Relaxed point defects in Ga2AsP (I-42d)

Each is one defect in a periodic cell, named by the atoms that it adds and removes. Nearby atoms may have rearranged, and its site needn't be the most stable one. Unless it was free, the lattice is the bulk crystal's, which may come from another functional.

One P vacancy (As12Ga24P11, charge +3), relaxed in r2SCAN:
47
Lattice="2.7788 -8.3363 -5.5537 2.7788 8.3363 -5.5537 8.3363 -2.7788 5.5537" pbc="T T T"
As 5.505 -2.809 -8.374
Ga 7.229 -1.609 -7.274
Ga 3.867 1.609 -7.272
Ga 4.185 -4.283 -6.935
P 5.564 -5.569 -5.552
As 8.313 -2.78 -5.515
Ga 4.231 -6.972 -4.214
Ga 6.856 -4.205 -4.152
Ga 12.441 -4.147 -4.213
Ga 9.797 -1.357 -4.221
Ga 4.258 4.175 -4.2
Ga 3.935 -1.681 -3.863
Ga 7.179 1.682 -3.844
P 5.599 -8.3 -2.821
As 8.339 -5.557 -2.781
As 2.825 -5.542 -2.816
P 11.059 -2.821 -2.826
As 2.761 0.047 -2.75
P 5.579 -2.819 -2.729
As 8.366 -0.05 -2.738
P 5.524 2.823 -2.729
Ga 9.736 -9.658 -1.412
Ga 6.987 -7.028 -1.389
Ga 9.673 -4.085 -1.382
Ga 1.366 -1.469 -1.379
Ga 9.732 1.497 -1.374
Ga 6.973 4.131 -1.363
Ga 4.144 -4.109 -1.335
Ga 6.928 -1.452 -1.342
Ga 4.192 1.446 -1.344
As 11.108 -5.565 -0.065
P 8.358 -8.342 -0.022
As 5.589 -5.559 -0.031
P 2.776 -2.764 -0.002
P 8.323 -2.782 0.008
As 5.584 0.018 0.013
As 11.095 -0.002 0.031
P 8.329 2.783 0.007
Ga 9.64 -6.936 1.366
Ga 7.019 -4.153 1.411
Ga 4.138 -1.393 1.358
Ga 9.616 -1.401 1.388
Ga 7.033 1.4 1.407
P 8.341 -5.561 2.766
As 5.555 -2.769 2.775
P 8.343 0.002 2.774
As 8.332 -2.775 5.53

One P vacancy (As12Ga24P11, charge -3), loosely relaxed in r2SCAN:
47
Lattice="2.7788 -8.3363 -5.5537 2.7788 8.3363 -5.5537 8.3363 -2.7788 5.5537" pbc="T T T"
As 5.614 -2.695 -8.288
As 5.521 2.664 -8.226
Ga 4.162 -4.141 -6.939
Ga 6.712 -0.774 -6.796
Ga 4.43 0.703 -6.712
P 5.552 -5.502 -5.562
As 8.238 -2.643 -5.646
As 2.906 2.641 -5.563
P 5.563 5.533 -5.55
As 13.879 -2.77 -5.54
As 2.832 -2.711 -5.467
As 8.273 2.72 -5.534
Ga 4.398 -0.88 -4.384
Ga 6.67 0.912 -4.4
Ga 4.249 -6.896 -4.159
Ga 12.42 -4.217 -4.164
Ga 6.86 -4.056 -4.191
Ga 9.787 -1.431 -4.163
Ga 4.23 4.135 -4.123
P 5.592 -8.305 -2.817
As 8.316 -5.505 -2.808
P 11.114 -2.83 -2.795
P 5.508 -2.663 -2.849
As 8.371 -0.019 -2.773
P 5.598 2.68 -2.842
P 11.129 2.743 -2.757
As 2.732 0.019 -2.733
Ga 9.719 -9.648 -1.387
Ga 6.944 -6.969 -1.404
Ga 4.195 -4.098 -1.445
Ga 9.739 -4.127 -1.371
Ga 1.382 -1.458 -1.359
Ga 6.972 -1.486 -1.411
Ga 9.781 1.364 -1.365
Ga 4.148 1.493 -1.396
Ga 6.876 4.088 -1.431
P 8.334 -8.325 0.006
P 8.336 -2.795 0.029
As 5.563 -0.003 -0.024
P 8.335 2.757 -0.031
Ga 9.715 -6.986 1.423
Ga 6.998 -4.231 1.375
Ga 4.103 -1.388 1.372
Ga 9.661 -1.355 1.414
Ga 6.989 1.41 1.377
As 5.559 -2.79 2.768
P 8.318 0.05 2.786

One P vacancy (As12Ga24P11, charge +1), relaxed in r2SCAN:
47
Lattice="2.7788 -8.3363 -5.5537 2.7788 8.3363 -5.5537 8.3363 -2.7788 5.5537" pbc="T T T"
As 5.552 -2.763 -8.329
As 5.567 2.746 -8.311
Ga 6.936 -1.303 -6.953
Ga 4.174 -4.236 -6.949
Ga 4.261 1.248 -6.871
P 5.563 -5.548 -5.559
As 2.8 -2.767 -5.562
As 2.81 2.741 -5.556
As 8.304 2.766 -5.582
As 8.311 -2.747 -5.535
Ga 4.244 -6.937 -4.18
Ga 6.878 -4.165 -4.159
Ga 12.436 -4.159 -4.176
Ga 4.227 -1.364 -4.159
Ga 9.817 -1.379 -4.156
Ga 6.844 1.362 -4.199
Ga 4.239 4.174 -4.184
P 5.548 -8.319 -2.774
As 8.34 -5.551 -2.779
P 5.567 -2.75 -2.793
As 2.78 0.028 -2.783
As 8.316 -0.026 -2.79
P 5.527 2.766 -2.797
P 11.149 -2.777 -2.745
Ga 9.73 -9.652 -1.394
Ga 6.951 -7.007 -1.395
Ga 4.152 -4.084 -1.413
Ga 9.726 -4.096 -1.392
Ga 1.386 -1.457 -1.399
Ga 6.939 -1.46 -1.368
Ga 9.723 1.449 -1.413
Ga 4.167 1.458 -1.372
Ga 6.941 4.097 -1.418
P 8.341 -8.329 -0.007
P 2.775 -2.773 -0.014
P 8.33 -2.793 0
As 5.552 0 0.012
P 8.332 2.778 -0.008
Ga 9.66 -6.96 1.408
Ga 6.997 -4.178 1.392
Ga 4.088 -1.398 1.393
Ga 9.643 -1.386 1.386
Ga 7.015 1.395 1.389
P 8.335 -5.565 2.768
As 5.552 -2.777 2.774
P 8.337 0.007 2.771
As 8.34 -2.771 5.542

One P vacancy (As12Ga24P11, charge -1), loosely relaxed in r2SCAN:
47
Lattice="2.7788 -8.3363 -5.5537 2.7788 8.3363 -5.5537 8.3363 -2.7788 5.5537" pbc="T T T"
As 5.54 -2.79 -8.425
Ga 6.58 -0.987 -7.07
Ga 4.507 0.969 -7.064
Ga 4.184 -4.154 -6.933
As 8.186 -2.581 -5.65
As 2.926 2.563 -5.628
P 5.539 5.522 -5.559
P 5.581 -5.469 -5.536
As 2.987 -2.568 -5.487
As 8.142 2.58 -5.488
Ga 4.266 -6.888 -4.218
Ga 12.391 -4.207 -4.235
Ga 6.917 -4.061 -4.152
Ga 9.796 -1.352 -4.225
Ga 4.22 4.091 -4.2
Ga 6.52 0.982 -4.058
Ga 4.61 -1.007 -4.043
P 11.104 -2.796 -2.856
P 5.537 -8.309 -2.83
As 2.793 -5.551 -2.825
As 8.341 -5.515 -2.761
P 11.116 2.746 -2.767
P 5.519 2.755 -2.757
As 8.313 5.556 -2.783
P 5.585 -2.772 -2.698
As 8.353 -0.067 -2.732
As 2.786 0.025 -2.704
Ga 9.734 -9.641 -1.414
Ga 6.9 -6.99 -1.402
Ga 4.164 -4.148 -1.375
Ga 9.774 -4.081 -1.364
Ga 1.382 -1.465 -1.38
Ga 9.778 1.358 -1.385
Ga 6.87 4.142 -1.403
Ga 6.999 -1.512 -1.306
Ga 4.141 1.502 -1.323
P 8.302 2.746 -0.053
P 8.376 -8.265 -0.036
As 5.557 -0.005 0.018
P 8.326 -2.859 0.085
Ga 9.75 -6.85 1.352
Ga 6.913 -4.289 1.407
Ga 4.069 -1.404 1.377
Ga 9.69 -1.407 1.416
Ga 7.001 1.396 1.407
P 8.364 0.034 2.781
As 8.331 -2.764 5.536

One P vacancy (As12Ga24P11, charge +2, atomic moments summing to 0.4 μB), relaxed in r2SCAN:
47
Lattice="2.7788 -8.3363 -5.5537 2.7788 8.3363 -5.5537 8.3363 -2.7788 5.5537" pbc="T T T"
As 5.517 -2.791 -8.361
Ga 7.066 -1.448 -7.107
Ga 4.063 1.427 -7.086
Ga 4.18 -4.266 -6.946
P 5.565 -5.556 -5.555
As 8.312 -2.77 -5.529
As 2.777 2.759 -5.538
Ga 4.242 -6.955 -4.201
Ga 6.869 -4.187 -4.154
Ga 12.436 -4.157 -4.204
Ga 9.805 -1.375 -4.194
Ga 4.241 4.177 -4.192
Ga 4.059 -1.55 -3.996
Ga 7.08 1.588 -3.961
P 5.575 -8.31 -2.8
As 2.813 -5.557 -2.803
As 8.342 -5.555 -2.783
P 5.581 -2.789 -2.755
P 11.094 -2.81 -2.801
As 2.764 0.04 -2.761
As 8.354 -0.048 -2.75
P 5.519 2.81 -2.752
Ga 9.732 -9.655 -1.404
Ga 6.975 -7.023 -1.4
Ga 4.143 -4.09 -1.382
Ga 9.698 -4.094 -1.389
Ga 1.374 -1.469 -1.387
Ga 4.177 1.454 -1.356
Ga 9.733 1.477 -1.39
Ga 6.962 4.121 -1.391
Ga 6.932 -1.457 -1.344
P 8.346 -8.34 -0.015
As 5.574 -5.55 -0.049
As 11.113 -5.569 -0.046
P 2.773 -2.772 -0.006
P 8.328 -2.791 0.006
As 5.563 0.01 0.015
P 8.328 2.778 -0.005
Ga 9.644 -6.952 1.387
Ga 7.009 -4.165 1.406
Ga 4.108 -1.399 1.378
Ga 9.627 -1.395 1.389
Ga 7.024 1.396 1.396
P 8.339 -5.563 2.765
As 5.555 -2.77 2.772
P 8.337 0.003 2.771
As 8.338 -2.772 5.532

One P vacancy (As12Ga24P11, charge -2, atomic moments summing to 0.6 μB), loosely relaxed in r2SCAN:
47
Lattice="2.7788 -8.3363 -5.5537 2.7788 8.3363 -5.5537 8.3363 -2.7788 5.5537" pbc="T T T"
As 5.559 -2.754 -8.362
As 5.556 2.753 -8.324
Ga 6.595 -0.907 -6.961
Ga 4.509 0.902 -6.962
Ga 4.164 -4.163 -6.931
P 5.572 -5.493 -5.552
As 8.186 -2.606 -5.635
As 2.939 2.59 -5.601
As 2.902 -2.653 -5.477
As 8.221 2.662 -5.495
P 5.552 5.527 -5.548
Ga 4.26 -6.89 -4.195
Ga 12.402 -4.207 -4.207
Ga 6.884 -4.073 -4.156
Ga 9.772 -1.381 -4.189
Ga 4.541 -0.988 -4.205
Ga 6.567 0.978 -4.244
Ga 4.229 4.115 -4.158
P 5.549 -8.304 -2.813
As 8.335 -5.519 -2.778
P 11.108 -2.806 -2.829
P 5.551 -2.733 -2.751
P 5.562 2.729 -2.792
P 11.12 2.747 -2.76
As 8.325 5.553 -2.779
As 2.776 0.008 -2.717
As 8.342 -0.034 -2.748
Ga 9.727 -9.644 -1.401
Ga 6.913 -6.975 -1.396
Ga 4.191 -4.123 -1.391
Ga 9.766 -4.104 -1.366
Ga 1.387 -1.464 -1.37
Ga 9.778 1.358 -1.38
Ga 4.153 1.496 -1.363
Ga 6.869 4.125 -1.411
Ga 6.986 -1.501 -1.347
As 11.108 -11.102 -0.004
P 8.342 -8.303 -0.017
As 5.555 -0.007 0.007
P 8.314 2.751 -0.039
P 8.347 -2.82 0.057
Ga 9.711 -6.914 1.371
Ga 6.966 -4.246 1.387
Ga 4.079 -1.396 1.387
Ga 9.7 -1.393 1.414
Ga 6.998 1.395 1.395
P 8.352 0.028 2.777

One P vacancy (As12Ga24P11, charge -4, atomic moments summing to 0.6 μB), relaxed in r2SCAN:
47
Lattice="2.7788 -8.3363 -5.5537 2.7788 8.3363 -5.5537 8.3363 -2.7788 5.5537" pbc="T T T"
As 5.558 -0.001 -11.093
As 5.595 -2.706 -8.28
P 8.33 -0.002 -8.328
As 5.52 2.707 -8.245
Ga 4.151 -4.164 -6.938
Ga 6.641 -0.863 -6.691
Ga 4.494 0.831 -6.632
P 5.547 -5.528 -5.557
As 8.265 -2.694 -5.619
As 2.862 2.705 -5.575
P 5.569 5.542 -5.553
As 2.824 -2.723 -5.48
P 11.103 -0.006 -5.541
As 8.288 2.721 -5.515
Ga 4.527 -0.957 -4.478
Ga 6.55 0.963 -4.495
Ga 6.873 -4.098 -4.176
Ga 4.245 -6.906 -4.133
Ga 12.414 -4.198 -4.146
Ga 9.773 -1.437 -4.139
Ga 4.21 4.156 -4.125
As 8.326 -5.536 -2.789
P 11.15 -2.782 -2.763
P 5.524 -2.708 -2.831
As 2.792 -0.013 -2.797
As 8.315 0.019 -2.82
P 5.586 2.709 -2.837
P 11.122 2.76 -2.764
Ga 9.715 -9.663 -1.375
Ga 6.927 -6.993 -1.391
Ga 4.216 -4.11 -1.427
Ga 9.766 -4.117 -1.385
Ga 6.979 -1.481 -1.428
Ga 1.412 -1.443 -1.391
Ga 9.739 1.383 -1.383
Ga 4.144 1.488 -1.418
Ga 6.871 4.09 -1.412
P 8.358 -2.777 0.011
As 5.563 -0.003 -0.029
P 8.329 2.772 -0.02
Ga 9.702 -6.969 1.401
Ga 7.016 -4.209 1.352
Ga 4.092 -1.369 1.386
Ga 9.688 -1.358 1.408
Ga 6.995 1.4 1.376
As 5.558 -2.792 2.765
P 8.317 0.021 2.785

One As vacancy (As11Ga24P12, charge +3), relaxed in r2SCAN:
47
Lattice="2.7788 -8.3363 -5.5537 2.7788 8.3363 -5.5537 8.3363 -2.7788 5.5537" pbc="T T T"
As 5.593 -2.786 -8.32
P 8.365 -0.034 -8.307
As 5.522 2.786 -8.31
Ga 4.145 -4.217 -6.916
Ga 6.927 -1.296 -6.907
Ga 4.177 1.297 -6.909
P 5.58 -5.536 -5.586
As 8.325 -2.77 -5.566
P 5.562 0.013 -5.534
P 11.096 -0.002 -5.526
As 8.333 2.775 -5.541
P 5.562 5.532 -5.514
Ga 6.888 -4.134 -4.154
Ga 4.251 -1.39 -4.171
Ga 9.752 -1.403 -4.169
Ga 4.22 4.119 -4.166
Ga 6.884 1.394 -4.148
Ga 4.52 -6.667 -3.887
Ga 12.158 -4.447 -3.9
As 8.338 -5.546 -2.793
P 5.554 -2.767 -2.778
P 11.1 -2.751 -2.768
As 2.783 0.043 -2.786
As 8.339 0.002 -2.786
P 11.096 2.746 -2.807
P 5.558 2.777 -2.776
As 8.322 5.511 -2.802
Ga 9.441 -9.386 -1.682
Ga 1.669 -1.733 -1.665
Ga 6.955 -6.973 -1.38
Ga 4.206 -4.1 -1.385
Ga 9.701 -4.1 -1.382
Ga 6.958 -1.455 -1.41
Ga 9.741 1.412 -1.392
Ga 4.198 1.455 -1.379
Ga 6.902 4.114 -1.381
P 8.329 2.768 -0.059
As 11.117 -5.53 -0.01
P 8.328 -2.774 -0.017
As 5.571 -0.005 -0.026
As 11.115 -0.016 -0.006
Ga 9.689 -6.941 1.341
Ga 7.037 -4.163 1.351
Ga 4.122 -1.365 1.353
Ga 9.638 -1.401 1.353
Ga 6.986 1.401 1.362
P 8.361 0.023 2.747

One As vacancy (As11Ga24P12, charge -3), loosely relaxed in r2SCAN:
47
Lattice="2.7788 -8.3363 -5.5537 2.7788 8.3363 -5.5537 8.3363 -2.7788 5.5537" pbc="T T T"
As 5.491 -2.654 -8.427
Ga 4.186 -4.229 -7.002
Ga 6.96 -1.347 -6.968
Ga 4.16 1.356 -6.961
P 5.511 -5.603 -5.565
P 5.563 0 -5.569
As 8.33 -2.797 -5.533
P 11.246 -0.138 -5.535
Ga 4.055 -7.423 -4.462
Ga 12.582 -3.666 -4.439
Ga 6.856 -4.234 -4.178
Ga 4.243 -1.397 -4.184
Ga 6.868 1.416 -4.184
Ga 4.216 4.275 -4.182
Ga 9.792 -1.368 -4.134
As 2.836 -5.661 -2.87
P 5.589 -8.353 -2.761
As 8.351 -5.592 -2.761
P 5.555 -2.798 -2.784
As 2.815 0.02 -2.807
As 8.319 0.044 -2.766
P 5.541 2.825 -2.812
As 8.336 5.519 -2.781
P 11.074 -2.764 -2.735
Ga 7.028 -7.126 -1.367
Ga 4.073 -4.101 -1.428
Ga 9.716 -4.098 -1.362
Ga 6.934 -1.451 -1.382
Ga 4.164 1.502 -1.418
Ga 9.726 1.549 -1.39
Ga 6.955 4.071 -1.377
Ga 1.117 -0.862 -1.198
P 2.666 -2.637 -0.064
As 5.569 -5.577 -0.045
As 11.109 -5.582 0.006
P 8.319 -2.771 0.017
As 5.559 0.024 0.005
As 11.12 0.054 -0.02
P 8.376 2.835 0.059
Ga 6.994 -4.211 1.392
Ga 4.091 -1.413 1.398
Ga 9.687 -1.35 1.389
Ga 7.084 1.352 1.432
Ga 9.644 -6.971 1.457
P 8.381 -5.463 2.83
P 8.315 -0.125 2.874
Ga 7.237 -1.948 4.417

One As vacancy (As11Ga24P12, charge +1), relaxed in r2SCAN:
47
Lattice="2.7788 -8.3363 -5.5537 2.7788 8.3363 -5.5537 8.3363 -2.7788 5.5537" pbc="T T T"
As 5.575 -2.75 -8.363
P 8.316 -0.023 -8.354
As 5.528 2.758 -8.354
Ga 4.154 -4.211 -6.969
Ga 6.939 -1.321 -6.928
Ga 4.16 1.311 -6.934
P 5.539 -5.563 -5.596
As 8.328 -2.79 -5.558
As 2.782 2.782 -5.561
P 5.545 -0.003 -5.544
P 11.138 -0.019 -5.548
P 5.532 5.584 -5.539
Ga 4.227 -6.945 -4.201
Ga 6.863 -4.178 -4.163
Ga 12.447 -4.167 -4.196
Ga 4.218 -1.396 -4.152
Ga 9.779 -1.385 -4.172
Ga 6.878 1.387 -4.167
Ga 4.243 4.163 -4.169
As 8.34 -5.561 -2.79
P 5.551 -2.779 -2.781
P 11.136 -2.764 -2.817
As 2.753 0.008 -2.752
As 8.337 0.001 -2.782
P 5.56 2.778 -2.783
Ga 6.946 -7.017 -1.42
Ga 4.161 -4.101 -1.415
Ga 9.737 -4.099 -1.41
Ga 6.953 -1.458 -1.393
Ga 4.177 1.457 -1.402
Ga 9.737 1.455 -1.404
Ga 6.94 4.1 -1.396
Ga 9.765 -9.701 -1.341
Ga 1.344 -1.384 -1.315
As 5.556 -5.559 -0.005
As 11.114 -5.548 -0.011
P 8.348 -2.778 -0.017
As 5.564 0.004 -0.008
P 8.355 2.783 -0.023
Ga 9.661 -6.925 1.384
Ga 7.03 -4.167 1.38
Ga 4.121 -1.384 1.39
Ga 9.664 -1.388 1.381
Ga 7.02 1.379 1.402
P 8.349 -5.521 2.808
As 5.587 -2.786 2.8
P 8.345 -0.032 2.8

One As vacancy (As11Ga24P12, charge -1), loosely relaxed in r2SCAN:
47
Lattice="2.7788 -8.3363 -5.5537 2.7788 8.3363 -5.5537 8.3363 -2.7788 5.5537" pbc="T T T"
As 5.46 -2.602 -8.536
Ga 4.157 -4.18 -7.046
Ga 6.907 -1.323 -7.017
Ga 4.155 1.329 -6.993
P 5.576 -5.513 -5.646
As 8.32 -2.762 -5.599
P 5.547 0.007 -5.581
P 11.109 0.02 -5.459
Ga 4.289 -7.314 -4.632
Ga 12.363 -3.785 -4.561
Ga 6.894 -4.182 -4.202
Ga 4.251 -1.4 -4.181
Ga 6.858 1.411 -4.196
Ga 4.188 4.226 -4.191
Ga 9.71 -1.338 -4.128
As 2.843 -5.724 -2.95
P 5.569 -8.363 -2.825
As 8.34 -5.57 -2.776
P 5.577 -2.794 -2.799
P 11.06 -2.75 -2.808
As 2.829 0.022 -2.775
P 5.535 2.814 -2.833
As 8.281 0.052 -2.746
As 8.376 5.506 -2.708
Ga 4.171 -4.188 -1.489
Ga 6.959 -7.046 -1.406
Ga 9.722 -4.093 -1.39
Ga 6.93 -1.46 -1.36
Ga 4.21 1.501 -1.424
Ga 9.725 1.515 -1.375
Ga 6.919 4.051 -1.396
Ga 1.489 -1.081 -1.025
Ga 9.694 -10.03 -0.945
As 5.593 -5.563 0.008
As 11.113 -5.551 -0.005
P 2.816 -2.8 -0.007
P 8.34 -2.778 0.015
As 5.546 -0.004 0.022
As 11.101 0.006 -0.015
P 8.292 2.749 0.035
Ga 7.069 -4.188 1.445
Ga 4.147 -1.455 1.435
Ga 9.657 -1.385 1.431
Ga 9.682 -6.903 1.488
Ga 7.027 1.293 1.491
P 8.435 -5.406 2.971
P 8.288 -0.176 2.957

One As vacancy (As11Ga24P12, charge -2, atomic moments summing to 0.6 μB), loosely relaxed in r2SCAN:
47
Lattice="2.7788 -8.3363 -5.5537 2.7788 8.3363 -5.5537 8.3363 -2.7788 5.5537" pbc="T T T"
As 5.486 -2.617 -8.536
Ga 4.19 -4.169 -7.054
Ga 6.923 -1.302 -7.035
Ga 4.155 1.329 -7.002
P 5.587 -5.493 -5.643
As 2.786 -2.773 -5.565
As 8.334 -2.754 -5.613
P 5.542 -0.001 -5.581
P 11.121 0.023 -5.493
Ga 4.079 -7.193 -4.716
Ga 12.452 -3.844 -4.619
Ga 6.897 -4.166 -4.21
Ga 4.233 -1.388 -4.159
Ga 9.755 -1.348 -4.154
Ga 6.867 1.398 -4.201
Ga 4.212 4.2 -4.185
P 5.505 -8.305 -2.892
As 2.821 -5.659 -2.904
As 8.343 -5.566 -2.788
P 5.575 -2.793 -2.789
P 11.1 -2.779 -2.842
As 8.295 0.019 -2.764
P 5.545 2.786 -2.818
As 2.777 -0.017 -2.728
As 8.435 5.564 -2.637
Ga 6.936 -7.05 -1.434
Ga 4.155 -4.159 -1.449
Ga 9.736 -4.09 -1.401
Ga 6.935 -1.463 -1.357
Ga 4.188 1.477 -1.411
Ga 9.715 1.487 -1.386
Ga 6.945 4.06 -1.408
Ga 1.332 -1.176 -0.989
Ga 9.884 -10.01 -0.796
As 5.592 -5.559 0.007
P 2.828 -2.804 0.024
P 8.345 -2.783 0.018
As 5.542 -0.016 0.031
As 11.104 -0.008 -0.012
P 8.289 2.727 0.024
Ga 9.662 -1.386 1.446
Ga 9.654 -6.901 1.467
Ga 7.044 -4.172 1.458
Ga 4.138 -1.445 1.472
Ga 7.033 1.292 1.474
P 8.404 -5.451 2.928
P 8.309 -0.143 2.943

One As vacancy (As11Ga24P12, charge -4, atomic moments summing to 0.6 μB), loosely relaxed in r2SCAN:
47
Lattice="2.7788 -8.3363 -5.5537 2.7788 8.3363 -5.5537 8.3363 -2.7788 5.5537" pbc="T T T"
As 5.512 -2.688 -8.419
Ga 4.21 -4.231 -6.997
Ga 6.965 -1.343 -6.981
Ga 4.157 1.352 -6.984
P 5.516 -5.602 -5.557
P 5.557 -0.002 -5.575
As 8.344 -2.79 -5.547
P 11.207 -0.084 -5.54
Ga 3.924 -7.383 -4.545
Ga 12.718 -3.719 -4.53
Ga 6.859 -4.222 -4.193
Ga 4.22 -1.373 -4.167
Ga 6.874 1.402 -4.191
Ga 4.232 4.232 -4.169
Ga 9.816 -1.377 -4.143
As 2.824 -5.63 -2.866
P 5.538 -8.321 -2.802
As 8.346 -5.579 -2.768
P 5.551 -2.795 -2.786
P 11.128 -2.795 -2.793
As 2.76 -0.018 -2.753
As 8.319 0.017 -2.771
P 5.558 2.796 -2.8
Ga 6.99 -7.114 -1.383
Ga 4.076 -4.1 -1.412
Ga 9.74 -4.079 -1.391
Ga 6.928 -1.458 -1.375
Ga 4.149 1.483 -1.413
Ga 9.715 1.523 -1.389
Ga 6.985 4.088 -1.399
Ga 1.029 -0.977 -1.078
Ga 10.111 -10.148 -1.036
As 5.566 -5.563 -0.038
As 11.113 -5.574 -0.002
P 8.328 -2.776 0.014
P 2.701 -2.695 -0.034
As 5.546 0.01 0.01
As 11.117 0.026 -0.013
P 8.373 2.83 0.042
Ga 6.988 -4.19 1.411
Ga 4.084 -1.427 1.427
Ga 9.677 -1.36 1.415
Ga 7.078 1.373 1.402
Ga 9.625 -6.95 1.451
P 8.36 -5.481 2.829
As 5.61 -2.757 2.819
P 8.318 -0.068 2.845

One Ga vacancy (As12Ga23P12, charge -3), relaxed in r2SCAN:
47
Lattice="2.7788 -8.3363 -5.5537 2.7788 8.3363 -5.5537 8.3363 -2.7788 5.5537" pbc="T T T"
As 5.546 -2.742 -8.341
Ga 7.035 -1.29 -6.993
Ga 4.228 1.408 -7.011
Ga 4.252 -4.265 -6.91
As 2.779 -2.799 -5.552
P 5.563 -0.002 -5.59
P 5.461 -5.651 -5.484
As 8.333 -2.793 -5.53
As 2.928 -8.184 -5.381
Ga 12.489 -4.105 -4.259
Ga 6.82 -4.234 -4.228
Ga 4.234 -1.377 -4.177
Ga 9.827 -1.394 -4.183
Ga 6.882 1.395 -4.201
Ga 4.23 4.201 -4.166
P 5.478 -8.251 -2.852
As 2.915 -5.685 -2.935
As 8.309 -5.577 -2.767
P 5.539 -2.804 -2.788
P 11.137 -2.78 -2.781
As 2.773 -0.009 -2.751
As 8.333 -0.012 -2.786
P 5.563 2.777 -2.797
Ga 6.916 -7.125 -1.42
Ga 4.059 -4.15 -1.449
Ga 9.74 -4.115 -1.404
Ga 6.909 -1.462 -1.389
Ga 9.724 1.46 -1.385
Ga 6.949 4.111 -1.396
Ga 9.786 -9.743 -1.306
Ga 1.292 -1.395 -1.303
Ga 4.116 1.535 -1.35
As 5.561 -5.563 -0.053
P 8.38 -8.327 0.014
P 2.773 -2.759 -0.006
P 8.33 -2.788 -0.009
As 5.517 -0.005 0.005
As 11.108 -0.013 0.009
P 8.321 2.768 0.004
Ga 6.989 -4.188 1.384
Ga 9.644 -1.393 1.418
Ga 6.998 1.369 1.404
Ga 9.71 -6.994 1.487
Ga 4.033 -1.355 1.468
P 8.329 -5.548 2.778
As 5.569 -2.771 2.77
P 8.327 -0.001 2.81

One Ga vacancy (As12Ga23P12, charge -2, atomic moments summing to 0.6 μB), relaxed in r2SCAN:
47
Lattice="2.7788 -8.3363 -5.5537 2.7788 8.3363 -5.5537 8.3363 -2.7788 5.5537" pbc="T T T"
As 5.529 -2.757 -8.344
P 8.29 0.039 -8.325
Ga 6.969 -1.315 -6.963
Ga 4.203 1.379 -6.988
Ga 4.247 -4.283 -6.905
As 2.787 -2.802 -5.557
P 5.543 -0.005 -5.564
P 5.465 -5.666 -5.467
As 8.342 -2.787 -5.537
As 2.926 -8.19 -5.371
Ga 12.481 -4.111 -4.267
Ga 6.818 -4.225 -4.241
Ga 4.22 -1.386 -4.157
Ga 9.821 -1.39 -4.178
Ga 6.881 1.39 -4.19
Ga 4.231 4.2 -4.168
As 2.902 -5.686 -2.879
As 8.322 -5.562 -2.783
P 5.546 -2.805 -2.787
P 11.133 -2.788 -2.786
As 8.332 -0.012 -2.783
P 5.563 2.781 -2.802
As 2.771 -0.002 -2.748
Ga 6.94 -7.062 -1.4
Ga 4.099 -4.143 -1.433
Ga 9.74 -4.113 -1.406
Ga 6.916 -1.468 -1.393
Ga 4.116 1.545 -1.362
Ga 9.723 1.462 -1.394
Ga 6.945 4.113 -1.407
Ga 9.793 -9.743 -1.324
Ga 1.29 -1.385 -1.321
P 8.381 -8.344 0.001
As 5.563 -5.552 -0.024
P 2.756 -2.764 -0.027
P 8.34 -2.782 -0.011
As 5.524 0.007 -0.013
As 11.107 0 0.006
P 8.319 2.771 -0.004
Ga 9.713 -6.995 1.439
Ga 7.008 -4.173 1.379
Ga 4.036 -1.351 1.395
Ga 9.651 -1.39 1.413
Ga 7.004 1.371 1.394
P 8.341 -5.556 2.776
As 5.557 -2.755 2.769
P 8.329 0 2.804

One interstitial P atom (As12Ga24P13, charge +1), loosely relaxed in r2SCAN:
49
Lattice="2.7788 -8.3363 -5.5537 2.7788 8.3363 -5.5537 8.3363 -2.7788 5.5537" pbc="T T T"
As 5.584 -2.784 -8.35
P 8.257 -0.016 -8.321
Ga 4.203 -4.214 -6.952
Ga 4.193 1.298 -6.976
Ga 6.933 -1.357 -6.913
P 5.556 -0.006 -5.562
P 11.089 0.007 -5.567
As 2.812 2.751 -5.603
P 5.491 5.551 -5.564
P 5.535 -5.502 -5.528
As 8.34 -2.799 -5.523
As 8.247 2.806 -5.528
P 8.461 -6.24 -4.709
Ga 4.23 -6.896 -4.169
Ga 12.584 -4.072 -4.18
Ga 9.791 -1.395 -4.17
Ga 4.17 -1.33 -4.206
Ga 6.836 1.392 -4.152
Ga 4.229 4.137 -4.172
Ga 6.713 -3.99 -4.112
As 2.711 0.018 -2.851
As 2.765 -5.531 -2.806
P 11.127 -2.798 -2.824
As 8.363 0.04 -2.797
P 5.541 2.76 -2.757
As 8.294 5.533 -2.778
P 5.44 -2.618 -2.725
As 7.981 -5.46 -2.609
Ga 9.928 1.442 -1.551
Ga 4.033 1.492 -1.468
Ga 9.651 -9.646 -1.427
Ga 4.118 -4.065 -1.394
Ga 9.72 -4.105 -1.447
Ga 1.377 -1.437 -1.425
Ga 6.971 -1.367 -1.384
Ga 6.776 -7.09 -1.28
Ga 6.945 4.025 -1.328
P 8.72 2.895 -0.205
As 11.124 -5.545 -0.082
P 8.3 -2.778 -0.06
As 0.045 0.092 -0.065
As 5.314 -0.041 -0.013
Ga 9.705 -6.933 1.297
Ga 9.655 -1.41 1.303
Ga 7.766 1.44 1.251
Ga 6.986 -4.156 1.357
Ga 3.983 -1.459 1.458
P 8.421 -5.521 2.642
P 8.423 -0.062 2.799
